Relaxed point defects in Ag2In2TeSe3 (C2)

Each is one defect in a periodic cell, named by the atoms that it adds and removes. Nearby atoms may have rearranged, and its site needn't be the most stable one. Unless it was free, the lattice is the bulk crystal's, which may come from another functional.

One interstitial Ag atom (Ag13In12Se18Te6, charge +1), relaxed in r2SCAN+rVV10:
49
Lattice="3.9253 -9.2522 5.5737 3.9253 9.2522 5.5737 -5.6296 0 11.147" pbc="T T T"
Se 1.322 -4.499 4.185
Se 1.263 1.584 4.166
Ag -0.653 -0.084 4.879
Te 3.892 4.61 5.626
Ag 1.702 3.067 6.319
Ag 1.937 -3.107 6.37
Se -0.09 -1.494 7.02
In 4.507 -6.219 7.712
Ag 4.512 -3.019 7.695
In 4.577 0.297 7.698
In 4.544 6.28 7.757
Se 2.457 -4.737 8.414
Se 2.497 1.665 8.397
Se 2.498 7.755 8.38
In 0.477 0.126 8.989
In 0.431 6.295 8.995
In 0.312 -6.143 9.056
Se -1.568 1.6 9.646
Se -1.576 -4.509 9.726
Se 5.309 -1.35 9.684
Ag 3.331 -3.059 10.349
Ag -3.471 -0.07 10.378
Ag 3.29 3.132 10.43
Te 1.122 -1.561 11.1
Te 1.109 4.661 11.131
Te 1.139 -7.723 11.168
Ag -0.94 2.971 11.766
Ag -0.994 -3.135 11.913
Ag 5.663 0.06 12.011
Se -2.993 -1.51 12.534
Se 3.722 -4.502 12.559
Se 3.662 1.628 12.578
Se -2.949 4.58 12.662
In 1.723 -6.01 13.279
In 1.696 0.057 13.275
In 1.792 6.292 13.265
Se -0.289 1.627 13.913
Se -0.266 7.772 13.865
Se -0.271 -4.516 14.018
In -2.39 0.198 14.377
In -2.319 -6.004 14.582
In -2.215 6.268 14.621
Se 2.327 -1.487 15.281
Ag 0.422 3.088 15.99
Ag 0.374 -3.088 16.162
Te -1.723 -1.315 16.645
Te -1.722 -7.768 16.656
Ag 2.88 -0.019 17.387
Se 1.009 1.692 18.145
